Relaxed crystal structures

Tl2HgSiS4 (I-42m), relaxed in r2SCAN+rVV10:
{"group": "I-42m", "cell": {"a": 7.706, "c": 6.526}, "sites": [["Tl", "4c", 0, 0.5, 0], ["Hg", "2a", 0, 0, 0], ["Si", "2b", 0, 0, 0.5], ["S", "8i", 0.1566, 0.1566, 0.2997]]}

PbCu2SiS4 (P3121), relaxed in r2SCAN+rVV10:
{"group": "P3_121", "cell": {"a": 6.019, "c": 15.058}, "sites": [["Pb", "3a", 0.4616, 0, "1/3"], ["Si", "3b", 0.2823, 0, "5/6"], ["Cu", "6c", 0.918, 0.3408, 0.9115], ["S", "6c", 0.5122, 0.026, 0.9447], ["S", "6c", 0.2329, 0.327, 0.8307]]}

Li2PbSiS4 (I-42m), relaxed in r2SCAN+rVV10:
{"group": "I-42m", "cell": {"a": 6.448, "c": 7.726}, "sites": [["Li", "4d", 0, 0.5, 0.25], ["Pb", "2a", 0, 0, 0], ["Si", "2b", 0, 0, 0.5], ["S", "8i", 0.1913, 0.1913, 0.3423]]}

Cu2SnSiS4 (P3121), relaxed in r2SCAN+rVV10:
{"group": "P3_121", "cell": {"a": 6.039, "c": 15.003}, "sites": [["Sn", "3a", 0.512, 0, "1/3"], ["Si", "3b", 0.2587, 0, "5/6"], ["Cu", "6c", 0.8848, 0.3378, 0.908], ["S", "6c", 0.4865, 0.026, 0.9456], ["S", "6c", 0.2147, 0.3291, 0.8342]]}
